Relaxed structures: amorphous SiO2/HfO2 with an oxide layer of 75% Al and 25% In

Each slab has the added oxide between SiO2 below and HfO2 above. Learned potentials melted, quenched and relaxed it. DFT then relaxed only its middle, for up to 12 steps.

A slab (Al6Hf24In2O108Si24), relaxed in r2SCAN:
164
Lattice="10.5 0 0 0 10.5 0 0 0 29" pbc="T T F"
O 0.8 4.905 5.431
O 2.121 7.28 5.415
O 3.674 9.359 5.72
O 4.831 1.484 5.824
O 0.813 2.128 5.776
O 10.127 7.461 5.786
O 3.021 3.514 5.892
Si 0.868 6.426 5.999
O 6.137 9.443 6.055
Si 1.425 3.586 6.179
O 0.05 10.174 6.189
Si 4.831 10.38 6.299
Si 3.241 7.932 6.387
Si 4.372 2.923 6.58
O 5.405 4.219 6.565
O 4.287 6.705 6.571
Si 9.913 8.779 6.739
O 6.742 6.724 6.808
Si 0.687 0.964 6.926
O 8.355 8.876 6.969
Si 6.857 8.357 7.051
Si 5.452 5.758 7.178
O 1.055 6.288 7.617
O 2.126 0.716 7.669
O 1.073 3.748 7.755
O 2.691 8.242 7.904
O 4.603 10.493 7.891
O 10.264 1.556 8.15
O 4.023 2.496 8.123
O 0.096 8.623 8.202
Si 3.498 0.993 8.521
Si 1.317 7.613 8.507
O 6.269 8.581 8.537
O 5.309 5.519 8.785
Si 0.381 2.865 8.909
O 9.745 3.778 9.537
O 7.562 4.984 9.689
O 3.44 0.718 10.091
O 1.389 2.486 10.128
Si 6.14 5.546 10.146
O 1.408 7.277 10.052
Si 6.459 8.564 10.146
Si 8.853 4.62 10.559
O 7.912 9.118 10.625
O 6.246 7.062 10.722
O 5.308 9.467 10.842
O 8.944 1.035 11.145
O 9.479 5.979 11.101
Al 0.651 6.296 11.231
Si 3.964 10.232 11.245
O 5.595 4.542 11.271
O 0.018 9.545 11.281
Si 1.795 3.267 11.487
O 1.389 4.797 11.535
O 2.762 9.175 11.546
Si 8.949 9.945 11.552
O 3.391 3.257 11.657
O 8.473 3.611 11.794
O 6.598 1.647 11.986
Si 8.163 2.078 12.106
Si 1.278 9.079 12.154
Si 4.5 4.176 12.401
O 4.236 0.62 12.588
O 0.873 7.513 12.612
O 1.037 2.622 12.825
O 4.045 5.574 13.039
Si 5.452 1.556 13.126
O 8.638 9.807 13.143
O 5.099 3.09 13.495
O 1.392 9.943 13.546
O 8.605 1.75 13.656
O 0.287 5.457 14.071
In 0.182 1.091 14.183
Al 0.918 3.874 14.157
Si 0.586 7.001 14.232
O 6.101 0.711 14.384
Al 7.884 0.237 14.508
In 4.796 6.686 14.497
O 2.508 3.844 14.808
O 1.998 7.469 14.884
O 9.805 7.722 14.867
O 4.494 8.627 14.937
O 10.355 2.913 15.172
O 6.757 6.343 15.4
Hf 2.474 9.36 15.381
O 7.259 9.317 15.487
Al 5.489 9.979 15.611
O 0.925 0.094 15.921
O 7.249 3.57 15.91
O 3.827 0.224 15.996
Al 8.778 2.796 16.017
O 4.476 5.158 15.966
O 8.514 0.994 16.072
Hf 8.223 7.597 16.1
Si 2.998 4.451 16.19
Al 6.26 4.883 16.329
O 1.839 5.472 16.777
O 3.113 3.364 17.363
O 5.84 10.332 17.367
O 9.517 3.589 17.512
O 9.292 6.436 17.453
O 2.39 8.959 17.47
O 9.389 9.032 17.466
O 6.948 7.86 17.77
Hf 0.286 5.215 17.907
Hf 0.615 10.25 17.906
Hf 7.804 10.402 17.896
Hf 3.961 0.092 18.116
O 6.154 4.997 18.105
O 2.095 1.024 18.523
O 9.711 0.902 18.601
O 7.39 1.778 18.652
O 4.546 1.718 19.059
O 4.09 6.749 19.133
Hf 2.729 2.832 19.207
Hf 6.01 3.201 19.22
O 0.734 6.654 19.231
Hf 6.135 6.796 19.177
Hf 9.242 2.685 19.264
Hf 2.521 7.819 19.288
Hf 9.285 7.801 19.267
O 0.754 3.785 19.477
O 0.71 9.186 19.654
O 3.957 9.37 19.661
O 7.985 9.446 19.683
O 7.792 3.955 19.82
O 4.234 4.082 19.795
O 7.922 6.591 19.951
O 2.513 2.834 21.344
O 6.01 2.836 21.346
O 9.512 2.83 21.348
O 2.513 8.082 21.36
O 6.011 8.084 21.36
O 9.512 8.08 21.358
O 2.513 0.108 21.547
O 6.016 0.108 21.549
O 2.512 5.36 21.544
O 6.018 5.36 21.549
O 9.515 5.358 21.545
O 9.513 0.103 21.552
Hf 0.763 4.246 21.83
Hf 4.264 4.248 21.83
Hf 7.765 4.246 21.833
Hf 0.764 9.494 21.843
Hf 4.263 9.495 21.843
Hf 7.762 9.494 21.845
Hf 2.514 1.585 22.929
Hf 6.014 1.584 22.93
Hf 9.514 1.58 22.932
Hf 2.514 6.827 22.939
Hf 6.015 6.829 22.941
Hf 9.515 6.826 22.939
O 0.766 2.875 23.3
O 4.26 2.876 23.3
O 7.759 2.873 23.302
O 0.764 8.121 23.315
O 4.262 8.122 23.315
O 7.759 8.12 23.316
O 0.764 0.436 23.361
O 4.264 0.437 23.36
O 7.764 0.435 23.365
O 0.763 5.68 23.36
O 4.263 5.681 23.359
O 7.769 5.68 23.363

A slab (Al6Hf24In2O108Si24), relaxed in r2SCAN:
164
Lattice="10.5 0 0 0 10.5 0 0 0 28" pbc="T T F"
O 8.537 1.519 5.001
O 7.627 9.33 5.037
O 7.318 6.586 5.103
O 9.685 7.836 5.233
O 0.241 3.421 5.344
O 8.149 4.062 5.276
O 1.026 5.926 5.507
O 5.529 4.662 5.648
Si 7.677 0.293 5.732
Si 9.214 2.897 5.66
Si 8.112 7.9 5.667
Si 7.079 5.138 5.837
O 2.837 4.144 5.895
Si 1.261 4.443 6.145
Si 0.442 7.311 6.086
O 6.146 0.677 6.165
O 1.574 8.473 6.352
Si 4.309 4.074 6.574
O 4.557 2.524 6.886
O 8.451 0.153 7.149
O 9.367 2.627 7.258
O 7.882 7.853 7.288
O 7.405 5.312 7.429
Si 5.653 1.527 7.484
O 10.353 6.924 7.536
O 3.285 7.091 7.649
Si 2.449 8.462 7.735
O 0.984 4.418 7.764
Si 8.473 1.536 8.018
O 4.376 4.827 8.008
O 7.002 2.208 8.088
O 3.362 9.729 8.083
Si 7.291 6.694 8.277
O 5.745 7.101 8.426
Si 4.351 6.326 8.584
O 5.243 0.642 8.751
Si 0.122 7.541 9.036
O 1.57 8.218 9.065
Si 0.508 4.232 9.26
O 9.068 0.969 9.401
Si 3.942 10.486 9.418
O 9.538 3.733 9.627
O 9.79 8.833 9.555
O 7.992 6.717 9.728
O 1.538 3.252 9.979
O 0.301 6.047 9.962
O 3.474 6.156 9.95
O 3.204 1.234 10.14
Si 9.903 10.351 10.239
O 0.844 0.595 10.495
O 4.241 9.332 10.492
O 5.784 5.716 10.73
Si 1.864 1.86 10.855
O 7.507 3.297 11.063
Si 7.015 6.709 11.075
Si 9.077 3.43 11.19
O 6.401 8.175 11.377
Si 3.52 5.918 11.544
Si 0.362 5.9 11.737
O 9.209 10.086 11.658
Si 4.893 8.606 11.782
O 1.935 5.568 11.917
O 9.598 2.126 11.967
In 5.959 4.08 11.955
O 9.998 4.562 11.955
O 3.965 7.335 12.216
O 2.063 2.427 12.347
O 4.011 4.549 12.347
O 7.8 6.046 12.292
Si 9.057 0.789 12.731
O 10.421 7.087 12.66
O 4.973 9.679 12.98
O 7.532 0.865 13.197
Hf 2.267 3.892 13.901
O 6.66 4.149 13.937
O 10.01 0.566 13.999
Al 7.447 5.813 13.978
O 2.716 0.017 14.123
Si 4.261 10.218 14.326
Al 10.464 6.769 14.435
O 6.182 6.875 14.362
O 1.171 5.393 14.507
O 5.221 1.059 14.732
Al 6.998 0.483 14.769
O 8.929 5.807 14.967
Hf 1.097 0.534 15.125
O 1.627 2.428 15.139
O 10.403 8.39 15.143
O 3.918 4.33 15.162
Hf 5.813 3.131 15.398
O 4.474 9.045 15.454
Al 6.05 7.968 15.636
O 7.149 9.44 15.567
O 7.491 1.809 15.828
In 8.984 8.796 16.589
O 6.873 4.259 16.668
O 7.455 7.122 16.804
O 1.925 10.111 16.8
O 9.879 0.445 16.914
Hf 3.72 5.321 17.033
Hf 8.715 5.418 17.032
O 5.003 7.229 17.03
Al 8.75 1.866 17.172
O 4.702 3.163 17.199
O 9.586 3.481 17.241
O 10.021 6.911 17.269
O 2.502 6.977 17.359
O 4.546 0.267 17.505
Hf 3.522 8.848 17.457
O 2.245 4.384 17.794
Al 3.789 1.814 17.951
O 7.401 1.823 18.394
O 7.414 9.083 18.383
O 2.129 1.792 18.455
Hf 0.851 0.06 18.554
Hf 0.705 3.474 18.628
Hf 6.271 3.691 18.616
Hf 6.399 7.194 18.568
Hf 6.216 0.121 18.699
Hf 0.897 7.215 18.654
O 7.531 5.399 18.8
O 4.893 5.304 18.866
O 2.195 8.947 18.971
O 10.186 8.875 19.042
O 4.96 8.792 19.096
O 10.166 1.751 19.155
O 10.466 5.318 19.158
O 4.983 1.958 19.251
O 0.885 0.099 20.775
O 6.131 0.107 20.751
O 0.886 3.592 20.773
O 6.133 3.597 20.753
O 0.884 7.096 20.776
O 6.131 7.101 20.755
O 3.602 0.1 20.954
O 8.858 0.096 20.959
O 3.604 3.599 20.957
O 8.858 3.594 20.961
O 3.602 7.1 20.953
O 8.859 7.097 20.963
Hf 4.721 1.85 21.235
Hf 4.72 5.35 21.236
Hf 4.719 8.852 21.234
Hf 9.976 1.845 21.255
Hf 9.973 5.345 21.258
Hf 9.974 8.848 21.258
Hf 7.382 0.099 22.34
Hf 7.381 3.595 22.341
Hf 7.382 7.098 22.342
Hf 2.14 0.098 22.356
Hf 2.14 3.596 22.355
Hf 2.141 7.098 22.356
O 0.845 1.849 22.733
O 6.089 1.854 22.712
O 0.844 5.347 22.732
O 6.088 5.352 22.709
O 0.845 8.849 22.733
O 6.089 8.857 22.705
O 3.29 1.847 22.773
O 8.531 1.844 22.774
O 3.288 5.349 22.77
O 8.528 5.345 22.773
O 3.289 8.848 22.772
O 8.529 8.848 22.775

A slab (Al6Hf24In2O108Si24), relaxed in r2SCAN:
164
Lattice="10.5 0 0 0 10.5 0 0 0 28" pbc="T T F"
O 0.289 7.352 5.011
O 8.168 8.371 5.01
O 5.524 9.154 5.141
O 7.539 0.433 5.169
O 8.546 5.795 5.219
O 2.95 8.216 5.216
O 7.878 3.098 5.545
Si 9.219 7.242 5.544
Si 7.068 9.426 5.611
O 3.415 0.221 5.872
O 9.895 1.526 5.938
O 10.325 4.081 5.916
Si 1.636 7.568 5.937
Si 4.06 9.236 5.87
Si 8.265 1.59 6.046
Si 8.732 4.411 6.038
O 1.94 2.366 6.065
Si 0.412 2.685 6.481
O 2.099 6.208 6.71
Si 2.875 1.327 6.915
O 1.203 8.597 7.127
O 9.375 7.399 7.161
O 7.112 9.356 7.243
O 4.313 8.902 7.422
O 7.849 1.303 7.625
O 4.19 2.051 7.561
O 8.316 4.594 7.581
Si 10.303 8.498 7.925
O 9.588 9.929 7.875
O 1.874 0.763 8.105
O 0.317 2.795 8.11
O 5.764 4.244 8.111
O 3.12 4.274 8.135
Si 2.657 5.803 8.185
Si 8.041 10.284 8.211
Si 4.426 3.384 8.464
O 3.954 6.67 8.641
Si 7.148 4.852 8.654
O 6.986 6.454 8.827
Si 4.196 8.216 8.92
Si 1.008 1.73 9.107
O 1.589 6.13 9.351
O 0.129 8.235 9.487
O 2.815 8.51 9.839
O 7.606 10.308 9.773
O 10.443 0.866 9.938
O 5.534 8.341 9.852
O 4.533 3.077 10.012
O 7.462 4.22 10.121
O 1.931 2.51 10.168
Si 6.735 7.253 10.22
Si 1.538 7.527 10.167
O 8.162 7.77 10.76
O 5.878 1.243 11.225
Al 9.771 8.206 11.172
Si 7.289 0.446 11.262
O 6.195 6.176 11.336
Si 10.122 0.752 11.535
Si 4.934 2.539 11.459
Si 6.933 4.723 11.589
O 0.821 7.388 11.587
O 8.594 1.394 11.677
Si 1.946 2.583 11.799
O 9.959 9.715 11.931
O 3.521 2.233 12.233
O 5.825 3.683 12.195
O 0.898 1.418 12.284
O 1.388 3.976 12.316
O 7.203 9.953 12.546
O 8.158 4.839 12.595
Al 1.419 4.822 13.815
Al 7.976 0.245 13.938
O 3.09 5.248 14
Al 8.825 5.396 14.06
O 0.042 6.001 14.198
O 9.571 0.837 14.293
O 6.873 1.59 14.33
O 8.342 7.062 14.43
O 2.663 7.607 14.825
In 6.488 7.978 14.814
O 0.425 9.051 14.895
Si 3.572 6.297 15.067
O 5.162 6.498 15.079
Al 9.986 7.541 15.051
O 1.209 3.85 15.239
O 4.734 9.529 15.151
O 7.814 9.527 15.22
Si 0.073 0.135 15.304
Al 7.062 3.057 15.288
O 8.309 4.267 15.309
O 1.595 0.628 15.441
In 5.238 1.05 15.503
Hf 2.675 9.412 15.556
O 5.298 3.188 15.696
O 3.224 5.703 16.708
O 9.654 7.881 16.778
O 9.869 0.174 16.851
O 3.741 0.498 16.938
O 7.499 2.482 16.911
Hf 1.339 4.289 17.054
O 6.541 8.034 17.059
O 6.512 0.15 17.204
O 10.141 5.452 17.162
O 3.13 8.506 17.271
Hf 8.28 9.305 17.29
Hf 4.764 4.23 17.398
O 6.665 5.094 17.384
O 10.464 2.931 17.594
Hf 8.605 4.11 17.562
Hf 4.966 9.303 17.649
O 2.912 3.191 17.738
Hf 10.093 1.32 18.637
O 5.154 2.653 18.604
Hf 10.106 6.893 18.63
Hf 3.31 1.476 18.659
Hf 6.842 1.569 18.672
Hf 6.636 6.673 18.687
Hf 2.949 6.945 18.718
O 1.253 7.942 18.911
O 8.307 7.959 18.888
O 8.428 0.094 19.03
O 1.466 0.664 19.038
O 1.529 5.406 19.023
O 4.896 7.868 19.02
O 8.477 2.694 19.125
O 4.775 5.398 19.095
O 4.889 0.142 19.203
O 8.447 5.437 19.154
O 3.167 1.331 20.794
O 6.664 1.328 20.792
O 10.167 1.325 20.792
O 3.16 6.579 20.788
O 6.666 6.576 20.79
O 10.169 6.576 20.79
O 10.166 4.048 20.979
O 3.165 4.053 20.983
O 6.667 4.051 20.984
O 3.167 9.305 20.984
O 6.666 9.301 20.982
O 10.166 9.3 20.981
Hf 1.415 5.17 21.272
Hf 4.916 5.168 21.271
Hf 8.418 5.168 21.272
Hf 1.417 10.421 21.275
Hf 4.917 10.421 21.276
Hf 8.417 10.418 21.274
Hf 3.165 2.585 22.376
Hf 6.666 2.583 22.375
Hf 10.166 2.584 22.374
Hf 3.164 7.833 22.372
Hf 6.665 7.833 22.372
Hf 10.166 7.832 22.373
O 1.416 1.293 22.747
O 4.917 1.294 22.749
O 8.416 1.292 22.744
O 1.415 6.542 22.746
O 4.912 6.543 22.739
O 8.418 6.542 22.742
O 1.414 3.735 22.801
O 4.915 3.735 22.801
O 8.418 3.734 22.802
O 1.415 8.984 22.802
O 4.916 8.983 22.801
O 8.415 8.983 22.801

A slab (Al6Hf24In2O108Si24), relaxed in r2SCAN:
164
Lattice="10.5 0 0 0 10.5 0 0 0 29" pbc="T T F"
O 8.62 4.161 5.404
O 5.714 4.137 5.596
O 0.747 5.16 5.562
O 2.702 7.331 5.689
O 5.277 7.773 5.875
O 3.892 2.138 6.024
O 7.341 6.293 6.013
Si 7.195 4.681 6.074
Si 10.064 4.243 6.223
O 3.81 9.864 6.201
O 3.202 4.806 6.312
Si 2.022 5.938 6.279
Si 4.367 3.67 6.446
Si 3.845 8.242 6.443
O 0.061 2.708 6.572
Si 6.628 7.547 6.729
O 7.486 8.92 6.662
O 9.301 0.423 6.842
Si 3.911 0.792 6.982
Si 8.727 9.537 7.493
O 7.202 4.192 7.612
O 9.757 8.275 7.575
Si 9.943 1.676 7.697
O 9.688 4.899 7.675
O 1.394 6.51 7.661
O 2.667 0.768 7.992
O 5.21 1.019 7.978
O 4.679 3.568 8.036
O 3.847 7.892 8.047
O 6.277 7.185 8.296
Si 0.535 7.675 8.382
Si 8.517 4.153 8.532
O 8.979 2.593 8.648
O 1.433 8.998 8.625
O 0.371 0.977 8.828
O 8.257 10.079 8.943
Si 1.675 0.043 9.029
Si 5.148 2.332 8.964
Si 4.896 7.31 9.154
O 8.12 4.964 9.809
O 10.475 7.135 9.818
O 3.757 2.275 9.908
O 6.369 2.517 10.014
O 4.097 6.239 10.071
O 5.609 8.224 10.344
O 2.548 0.085 10.383
Si 8.725 10.178 10.524
O 10.309 10.056 10.911
O 8.319 1.159 11.056
Si 2.838 1.559 11.082
O 1.797 6.067 11.332
Si 0.296 6.642 11.343
O 7.908 9.03 11.335
Si 7.219 2.262 11.37
Si 8.275 5.16 11.37
Si 3.346 6.462 11.531
Si 6.67 7.998 11.542
O 1.257 1.646 11.725
O 9.812 5.377 11.732
O 7.367 6.451 11.748
O 7.75 3.721 12.003
O 3.456 7.998 12.029
Si 0.663 0.166 12.228
O 3.759 1.861 12.318
O 0.025 7.72 12.476
O 3.958 5.471 12.639
O 6.475 1.824 12.754
O 1.976 9.907 12.807
O 5.969 8.108 12.971
Si 3.303 9.098 13.227
Al 4.85 1.3 13.461
O 10.136 10.345 13.465
O 4.458 10.144 13.64
Al 9.899 8.623 13.796
Al 6.784 3.185 14.053
O 6.195 4.849 14.138
O 2.535 3.356 14.193
In 6.832 6.827 14.229
Hf 4.09 4.486 14.307
O 5.156 2.616 14.635
O 8.394 8.214 14.602
O 2.961 8.265 14.592
O 8.236 2.899 14.928
O 0.13 7.632 15.302
In 1.493 3.059 15.794
O 3.365 5.692 15.807
Hf 1.952 7.389 15.948
O 10.366 4.384 15.998
Si 9.284 3.169 16.097
O 7.565 6.34 16.093
Al 8.986 7.485 16.184
O 10.353 1.864 16.329
O 1.658 8.824 17.363
O 9.072 8.889 17.4
O 8.415 3.565 17.46
O 2.419 3.603 17.554
O 5.423 4.009 17.634
O 5.695 9.077 17.575
O 5.376 6.446 17.689
Hf 0.099 0.135 17.839
Hf 7.095 5.37 17.842
O 1.707 6.23 17.762
O 9.251 6.337 17.768
O 2.043 0.906 17.858
O 8.695 0.908 17.878
O 5.126 1.109 17.873
Hf 3.71 5.295 17.907
Hf 6.888 0.082 18.101
Al 0.19 5.581 18.43
Al 3.616 0.394 18.501
Hf 5.426 7.921 19.11
Hf 1.872 2.648 19.224
Hf 8.74 2.581 19.229
Hf 5.313 2.768 19.217
Hf 8.977 7.936 19.229
Hf 1.894 7.974 19.215
O 0.091 1.623 19.296
O 3.594 6.902 19.291
O 7.231 6.862 19.283
O 6.986 1.599 19.535
O 0.168 4.159 19.46
O 3.604 9.444 19.517
O 7.203 4.153 19.629
O 0.142 9.464 19.554
O 3.593 1.681 19.727
O 3.665 4.21 19.664
O 0.207 6.896 19.686
O 7.227 9.388 19.662
O 1.899 3.064 21.295
O 5.397 3.069 21.292
O 8.905 3.064 21.294
O 1.902 8.313 21.302
O 5.401 8.317 21.3
O 8.91 8.312 21.303
O 1.897 0.341 21.498
O 5.399 0.343 21.492
O 8.902 0.339 21.497
O 1.9 5.591 21.495
O 5.402 5.595 21.488
O 8.902 5.592 21.492
Hf 0.151 4.479 21.78
Hf 3.651 4.481 21.776
Hf 7.15 4.482 21.775
Hf 0.151 9.727 21.789
Hf 3.648 9.729 21.785
Hf 7.149 9.73 21.784
Hf 1.898 1.818 22.883
Hf 5.398 1.819 22.877
Hf 8.9 1.816 22.881
Hf 1.901 7.064 22.887
Hf 5.403 7.065 22.882
Hf 8.904 7.063 22.886
O 7.147 3.112 23.247
O 0.148 0.67 23.311
O 3.649 0.673 23.307
O 7.147 0.672 23.305
O 0.149 3.112 23.256
O 3.648 3.114 23.251
O 0.15 5.917 23.308
O 3.655 5.918 23.304
O 7.151 5.919 23.303
O 0.154 8.359 23.265
O 3.65 8.361 23.259
O 7.152 8.361 23.256

A slab (Al6Hf24In2O108Si24), relaxed in r2SCAN:
164
Lattice="10.5 0 0 0 10.5 0 0 0 29" pbc="T T F"
O 6.755 5.609 5.503
O 3.919 6.022 5.494
O 9.316 6.219 5.511
O 10.026 8.776 5.51
O 8.464 3.611 5.678
O 1.366 6.71 5.676
O 8.96 0.891 5.892
Si 8.218 5.173 6.077
Si 10.4 7.28 6.078
O 2.693 2.35 6.19
O 5.055 3.831 6.245
Si 5.292 5.45 6.177
O 0.951 0.298 6.358
Si 9.948 10.167 6.36
Si 2.692 6.386 6.528
Si 8.991 2.382 6.597
O 4.995 1.237 6.885
Si 4.161 2.634 6.862
O 0.071 2.704 6.869
Si 1.38 1.749 6.956
O 3.12 7.67 7.422
O 5.401 6.365 7.544
O 5.299 9.043 7.496
O 2.547 5.173 7.621
O 8.339 5.241 7.696
O 10.437 7.407 7.709
O 9.418 9.768 7.858
Si 5.199 0.071 8.011
O 8.08 2.36 7.951
Si 4.609 7.704 8.079
O 3.86 3.095 8.384
O 1.715 1.569 8.519
O 6.625 0.3 8.719
Si 9.597 8.398 8.708
Si 3.162 4.442 8.949
O 3.906 0.121 8.989
O 8.208 7.57 8.977
Si 8.342 5.941 9.137
Si 7.586 1.507 9.201
Si 2.647 0.854 9.63
O 4.483 7.778 9.707
O 1.898 4.098 9.901
O 4.112 5.299 9.92
O 7.014 5.388 9.925
O 8.947 1.159 10.027
O 9.573 5.479 10.082
O 6.71 2.41 10.18
O 10.231 8.705 10.175
O 1.767 10.235 10.387
O 3.16 1.963 10.669
Si 4.248 6.634 10.842
Si 2.103 3.07 11.159
Si 0.548 9.641 11.217
Si 9.716 1.802 11.302
O 0.762 2.196 11.258
Si 6.64 5.278 11.508
O 9.14 3.298 11.616
Si 9.438 4.918 11.626
Si 6.313 2.324 11.738
O 5.546 6.447 11.798
O 5.189 1.166 11.857
O 2.966 6.78 11.885
O 10.021 0.254 12.017
O 5.953 3.891 12.021
O 8.057 5.53 12.28
O 2.549 3.885 12.448
O 0.224 5.385 12.425
O 1.086 8.906 12.572
Al 1.93 5.469 12.678
O 4.101 9.243 12.657
O 7.447 1.814 12.775
Si 4.495 0.283 13.01
O 3.028 0.985 13.344
Hf 2.845 8.161 13.738
In 10.337 9.858 14.085
O 5.454 0.342 14.309
O 2.161 6.195 14.262
Hf 7.068 1.429 14.724
O 8.691 0.211 14.834
Si 2.492 0.948 14.863
O 0.862 1.099 14.874
O 0.929 8.338 15.018
O 4.33 7.665 15.163
O 2.927 9.931 15.371
O 8.428 2.921 15.527
O 5.896 2.991 15.455
O 3.046 2.11 15.779
O 8.411 8.398 15.804
O 6.814 5.666 15.912
Hf 1.038 6.649 15.923
O 9.683 5.83 15.979
Al 5.136 6.348 16.103
Al 8.214 6.778 16.224
In 10.242 2.404 16.306
Al 7.229 3.91 16.4
O 4.083 5.009 16.449
Al 8.455 9.968 16.527
O 7.015 0.511 16.702
Hf 4.353 3.161 16.798
Hf 3.912 8.904 16.889
O 2.577 7.434 17.13
O 9.872 0.509 17.192
O 0.635 4.013 17.338
O 5.463 7.52 17.475
O 4.598 0.262 17.642
O 8.472 4.171 17.835
O 6.122 3.364 17.871
O 0.334 6.917 17.861
Al 9.726 5.482 17.968
O 8.253 6.702 18.031
O 2.951 2.538 18.492
O 8.118 9.524 18.471
Hf 6.51 0.33 18.637
O 2.851 9.311 18.737
Hf 6.733 7.347 19.089
Hf 1.75 7.501 19.062
Hf 9.701 0.232 19.167
Hf 3.46 0.729 19.212
Hf 1.489 3.885 19.177
O 7.931 1.657 19.303
O 2.421 5.609 19.311
Hf 7.366 3.635 19.377
O 0.342 1.919 19.606
O 10.355 5.125 19.629
O 0.266 9.063 19.636
O 5.74 9.093 19.621
O 5.226 1.645 19.679
O 6.304 5.477 19.663
O 3.882 0.211 21.247
O 9.133 0.216 21.244
O 3.886 3.712 21.247
O 9.136 3.718 21.246
O 3.888 7.217 21.25
O 9.139 7.21 21.247
O 1.157 0.211 21.44
O 6.407 0.213 21.444
O 1.161 3.712 21.442
O 6.411 3.713 21.441
O 1.166 7.211 21.441
O 6.413 7.21 21.443
Hf 0.043 1.962 21.728
Hf 5.293 1.963 21.731
Hf 0.045 5.463 21.731
Hf 5.297 5.462 21.731
Hf 0.046 8.96 21.727
Hf 5.294 8.961 21.732
Hf 2.628 0.21 22.829
Hf 7.878 0.212 22.829
Hf 2.629 3.709 22.831
Hf 7.88 3.712 22.83
Hf 2.632 7.211 22.832
Hf 7.882 7.211 22.831
O 3.92 1.961 23.199
O 9.17 1.964 23.197
O 3.923 5.459 23.2
O 9.174 5.462 23.203
O 3.923 8.963 23.205
O 9.172 8.964 23.195
O 1.479 1.959 23.257
O 6.73 1.964 23.258
O 1.482 5.462 23.261
O 6.733 5.461 23.26
O 1.481 8.96 23.256
O 6.732 8.96 23.258

A slab (Al6Hf24In2O108Si24), relaxed in r2SCAN:
164
Lattice="10.5 0 0 0 10.5 0 0 0 29" pbc="T T F"
O 10.09 9.16 5.444
O 9.346 1.275 5.528
O 10.116 6.56 5.514
O 9.196 4.045 5.66
O 2.081 8.043 5.754
Si 0.441 7.893 6.025
O 7.469 5.895 6.194
Si 9.2 10.285 6.22
Si 9.087 5.543 6.305
O 4.703 9.292 6.344
O 7.614 9.796 6.316
Si 9.341 2.633 6.449
O 5.853 1.203 6.51
O 4.55 5.86 6.501
Si 3.198 8.731 6.826
Si 6.062 10.117 6.856
O 5.995 3.833 6.971
Si 6.083 5.442 6.967
O 8.076 2.392 7.429
O 0.166 2.857 7.351
O 2.293 9.936 7.42
Si 6.465 2.39 7.453
O 10.027 10.475 7.625
Si 3.392 6.002 7.702
O 0.282 7.858 7.667
O 1.754 5.787 7.768
O 9.614 5.577 7.882
O 3.493 7.612 7.979
Si 1.002 10.329 8.32
O 6.267 6.156 8.411
Si 0.398 6.431 8.477
O 6.15 9.936 8.472
O 3.85 4.76 8.672
O 1.461 1.271 8.901
Si 0.568 2.601 8.893
O 6.029 2.026 8.971
O 1.542 3.746 9.446
Si 6.492 0.571 9.582
O 0.892 9.504 9.737
O 9.791 2.632 9.804
Si 6.53 6.683 9.902
O 8.041 0.714 9.96
Si 2.948 4.258 9.973
O 0.389 6.421 10.063
O 7.631 7.665 10.264
Si 8.819 1.848 10.796
O 5.422 6.038 10.834
O 3.224 10.158 10.766
O 5.756 0.186 10.935
O 3.695 3.184 10.941
O 2.538 5.394 11.121
Si 1.8 9.424 11.077
O 7.86 3.077 11.283
O 2.131 7.875 11.325
Si 1.335 6.502 11.392
Si 4.444 10.393 11.771
O 9.575 1.198 12.012
Si 3.281 2.644 12.443
O 8.284 5.582 12.423
O 1.242 9.994 12.478
O 1.756 2.261 12.611
Si 7.838 4.006 12.578
In 4.562 5.691 12.585
O 0.282 6.393 12.647
O 4.256 1.315 12.69
Al 0.517 1.045 12.891
O 6.291 4.014 13.027
O 4.646 9.443 13.029
Si 9.306 6.511 13.308
O 3.863 3.736 13.536
O 2.965 6.58 13.514
O 8.838 3.357 13.711
O 8.817 7.964 13.812
Al 4.943 0.213 14.271
Al 5.422 3.343 14.402
O 5.404 6.282 14.503
O 0.114 0.64 14.559
O 6.657 10.329 14.617
O 9.194 5.642 14.805
O 0.705 3.978 14.915
Si 9.592 3.988 14.992
O 5.026 1.835 15.213
Hf 8.241 9.415 15.189
O 3.384 10.495 15.24
Hf 3.576 6.748 15.302
Hf 1.348 9.9 15.402
In 7.13 5.993 15.53
O 6.52 3.941 15.619
O 2.286 8.149 15.984
O 7.172 8.015 16.121
Si 1.676 4.031 16.216
O 2.627 5.31 16.19
O 10.106 9.143 16.306
O 2.437 2.636 16.369
O 9.157 3.36 16.385
Hf 3.797 1.315 16.783
O 4.617 7.494 17.235
O 7.853 10.27 17.297
O 1.826 10.459 17.293
O 7.753 5.322 17.429
O 4.814 4.634 17.521
Hf 6.463 3.567 17.605
O 0.795 4.316 17.592
Hf 2.92 8.55 17.929
Hf 6.363 8.725 17.87
O 4.564 9.963 17.867
O 5.52 1.827 18.027
Al 9.962 8.647 18.002
Al 9.688 3.462 18.089
O 0.779 7.542 18.296
O 8.452 7.915 18.47
O 8.055 2.673 18.614
O 10.329 1.91 18.721
O 3.24 1.575 18.93
Hf 8.361 0.748 18.953
Hf 4.619 5.839 19.009
Hf 1.439 0.797 19.122
Hf 1.313 5.733 19.068
Hf 7.954 6.138 19.171
O 2.974 7.009 19.181
O 6.192 7.244 19.245
Al 4.84 0.688 19.286
O 10.018 9.931 19.32
O 9.786 4.839 19.448
O 6.466 10.195 19.54
O 2.907 4.605 19.593
O 6.41 4.654 19.564
O 2.667 9.665 19.636
O 1.16 0.571 21.192
O 4.671 0.565 21.196
O 8.171 0.57 21.193
O 1.155 5.818 21.189
O 4.671 5.815 21.191
O 8.159 5.821 21.192
O 1.16 3.295 21.382
O 4.663 3.289 21.38
O 8.161 3.294 21.384
O 1.166 8.545 21.378
O 4.668 8.542 21.384
O 8.167 8.543 21.389
Hf 2.912 4.408 21.67
Hf 6.412 4.412 21.674
Hf 9.909 4.413 21.673
Hf 2.917 9.661 21.675
Hf 6.419 9.661 21.678
Hf 9.916 9.665 21.675
Hf 1.161 1.828 22.774
Hf 4.664 1.827 22.775
Hf 8.163 1.827 22.775
Hf 1.163 7.078 22.769
Hf 4.665 7.075 22.772
Hf 8.165 7.075 22.776
O 2.913 0.536 23.142
O 6.42 0.537 23.147
O 9.916 0.537 23.149
O 2.913 5.785 23.134
O 6.414 5.785 23.148
O 9.91 5.787 23.144
O 2.912 2.977 23.2
O 6.409 2.978 23.204
O 9.911 2.979 23.202
O 2.913 8.225 23.2
O 6.413 8.227 23.206
O 9.919 8.228 23.202
